Relaxed point defects in SnGeTe2 (Pm)

Each is one defect in a periodic cell, named by the atoms that it adds and removes. Nearby atoms may have rearranged, and its site needn't be the most stable one. Unless it was free, the lattice is the bulk crystal's, which may come from another functional.

Ge in place of one Te atom (Ge13Sn12Te23, charge -2), relaxed in r2SCAN+rVV10:
48
Lattice="4.7611 -8.6404 -6.2148 4.7611 8.6404 -6.2148 3.9096 0 12.4682" pbc="T T T"
Te 9.52 0.08 -9.394
Ge 7.055 -2.231 -9.164
Te 7.171 2.177 -6.454
Te 7.166 -2.103 -6.375
Sn 4.791 -4.261 -6.231
Sn 4.831 -0.008 -6.232
Sn 9.478 0.153 -6.202
Sn 4.823 4.304 -6.216
Te 9.252 0.046 -3.183
Te 4.818 0.07 -3.201
Te 4.765 4.372 -3.174
Te 4.754 -4.223 -3.147
Ge 2.304 -2.291 -2.965
Ge 6.722 -2.244 -2.974
Ge 6.784 2.06 -2.975
Ge 6.717 6.38 -2.97
Ge 6.712 -6.495 -2.657
Te 11.366 2.188 -0.254
Te 2.43 -2.167 -0.211
Te 11.344 -2.16 -0.165
Te 6.868 -2.119 -0.175
Te 2.373 2.208 -0.204
Te 6.883 2.185 -0.21
Te 6.868 6.496 -0.208
Ge 6.762 -6.468 -0.079
Sn 8.734 -4.553 0.018
Sn 4.725 -4.5 0.023
Sn 0.065 -0.047 -0.017
Sn 4.512 -0.016 0.005
Sn 9.059 0 0.003
Sn 4.506 4.327 0.041
Sn 9.061 4.302 0
Ge 6.49 -6.644 3.031
Te 4.483 -4.234 3.03
Te 8.983 0.039 3.047
Te 4.5 0.068 3.035
Te 8.988 4.391 3.049
Te 8.991 -4.239 3.07
Te 4.48 4.362 3.079
Ge 10.98 2.004 3.232
Ge 6.423 -2.214 3.254
Ge 6.453 2.053 3.254
Ge 6.472 6.35 3.287
Te 6.531 -2.072 6.029
Te 6.574 2.186 6.021
Sn 4.024 0.186 6.251
Te 4.168 0.092 9.268
Ge 6.136 2.131 9.507

Sn in place of one Te atom (Ge12Sn13Te23, charge -2), relaxed in r2SCAN+rVV10:
48
Lattice="4.7611 -8.6404 -6.2148 4.7611 8.6404 -6.2148 3.9096 0 12.4682" pbc="T T T"
Te 9.477 0.145 -9.407
Ge 7.056 -2.28 -9.156
Te 7.16 2.187 -6.473
Te 7.123 -2.151 -6.31
Sn 4.758 -4.286 -6.207
Sn 4.848 -0.009 -6.242
Sn 9.36 0.069 -6.239
Sn 4.842 4.307 -6.211
Te 4.84 0.037 -3.201
Te 9.236 0.038 -3.204
Te 4.765 4.351 -3.151
Te 4.753 -4.22 -3.135
Ge 6.746 -2.271 -2.996
Ge 6.808 2.02 -3.011
Ge 6.805 6.278 -2.974
Ge 2.263 2.156 -2.937
Ge 6.619 -6.463 -2.768
Te 2.396 -2.105 -0.228
Te 2.396 2.217 -0.182
Te 6.891 2.187 -0.23
Te 6.875 6.509 -0.228
Te 6.867 -2.118 -0.148
Te 11.368 -2.131 -0.133
Te 11.319 2.201 -0.146
Sn 6.761 -6.441 0.014
Sn 4.603 -4.407 0.042
Sn 8.848 -4.444 0.034
Sn 0.036 0.002 -0.033
Sn 4.543 0.001 -0.008
Sn 9.045 -0.008 -0.015
Sn 4.538 4.323 0.037
Sn 9.051 4.307 0.032
Ge 6.482 -6.732 2.938
Te 8.997 0.007 3.033
Te 4.53 0.059 3.049
Te 9.037 -4.262 3.089
Te 4.419 -4.187 3.065
Ge 11.033 1.932 3.127
Te 4.514 4.35 3.089
Te 8.928 4.44 3.083
Ge 6.4 -2.179 3.234
Ge 6.484 2.062 3.262
Ge 6.531 6.312 3.298
Te 6.548 -2.083 6.026
Te 6.596 2.195 6.02
Sn 4.114 0.132 6.229
Te 4.156 0.101 9.274
Ge 6.131 -2.224 9.498

Te in place of one Ge atom (Ge23Sn24Te49, charge +2), relaxed in r2SCAN+rVV10:
96
Lattice="9.5223 0 -12.4296 3.9096 -8.6404 12.4682 -3.9096 -8.6404 -12.4682" pbc="T T T"
Te 5.599 -8.784 -21.882
Sn 5.358 -8.695 -18.635
Sn 0.9 -8.628 -18.647
Te 5.393 -12.961 -15.668
Te 5.37 -4.315 -15.661
Te 0.907 -8.639 -15.648
Te 5.382 -8.637 -15.646
Ge 2.785 -10.8 -15.421
Ge 7.284 -10.802 -15.432
Ge 2.793 -6.464 -15.424
Ge 7.232 -6.484 -15.431
Te 7.417 -15.124 -12.62
Te 2.946 -10.803 -12.628
Te 7.407 -10.782 -12.634
Te 2.936 -6.471 -12.628
Te 7.42 -6.473 -12.634
Te 7.421 -2.168 -12.635
Sn 5.104 -12.95 -12.47
Sn 0.621 -8.641 -12.464
Sn 5.096 -4.3 -12.462
Sn 5.091 -8.624 -12.432
Te 0.616 -12.953 -9.419
Te 5.125 -12.955 -9.437
Te 9.311 -12.72 -9.39
Te 0.692 -8.694 -9.422
Te 9.55 -8.57 -9.42
Te 5.061 -8.542 -9.441
Te 0.646 -4.322 -9.446
Te 5.081 -4.277 -9.441
Te 9.615 -4.328 -9.435
Ge 6.972 -15.114 -9.21
Ge -1.907 -10.912 -9.211
Ge 2.534 -10.857 -9.209
Ge 7.058 -10.881 -9.213
Ge 2.613 -6.542 -9.247
Ge 6.953 -6.459 -9.21
Ge 6.929 -2.112 -9.183
Te -2 -6.621 -9.116
Te 2.634 -15.118 -6.37
Te 7.137 -15.138 -6.403
Te -1.809 -10.806 -6.405
Te 2.674 -10.824 -6.425
Te 7.16 -10.828 -6.427
Te 2.686 -6.501 -6.446
Te 7.134 -6.487 -6.393
Te 2.646 -2.172 -6.393
Te 7.113 -2.158 -6.394
Te -1.819 -6.53 -6.273
Sn 0.331 -12.971 -6.185
Sn 4.848 -12.996 -6.189
Sn 9.289 -12.96 -6.19
Sn 0.417 -8.715 -6.194
Sn 4.845 -8.656 -6.211
Sn 9.31 -8.631 -6.201
Sn 0.389 -4.288 -6.244
Sn 4.83 -4.34 -6.19
Sn 9.299 -4.343 -6.208
Te 0.331 -12.967 -3.176
Te 4.825 -12.949 -3.196
Te 0.364 -8.648 -3.21
Te 4.833 -8.633 -3.201
Te 9.288 -8.64 -3.192
Te 0.374 -4.312 -3.23
Te 4.819 -4.323 -3.192
Ge 2.211 -15.123 -2.962
Ge 2.236 -10.814 -2.951
Ge 6.719 -10.792 -2.969
Ge 11.173 -10.789 -2.971
Ge 2.255 -6.472 -2.987
Ge 6.719 -6.477 -2.967
Ge 11.179 -6.471 -2.961
Ge 2.257 -2.16 -2.984
Te 2.369 -10.794 -0.161
Te 6.852 -10.801 -0.169
Te 2.384 -6.478 -0.184
Te 6.863 -6.482 -0.166
Te 2.383 -2.167 -0.17
Te 2.365 -15.121 -0.139
Sn 0.024 -12.936 0.009
Sn 4.532 -12.949 0.018
Sn 0.062 -8.628 -0.008
Sn 4.541 -8.631 -0.007
Sn 9.009 -8.637 0.008
Sn 0.069 -4.311 -0.048
Sn 4.541 -4.317 0.012
Te 4.536 -8.623 3.037
Te 8.981 -8.625 3.049
Ge 1.858 -10.731 3.233
Ge 1.95 -6.463 3.233
Ge 6.405 -10.798 3.266
Ge 6.398 -6.491 3.295
Te 2.074 -10.815 6.04
Te 2.085 -6.481 6.054
Sn 4.246 -8.656 6.223
Te 4.268 -8.638 9.261
Sn 3.957 -8.638 12.391
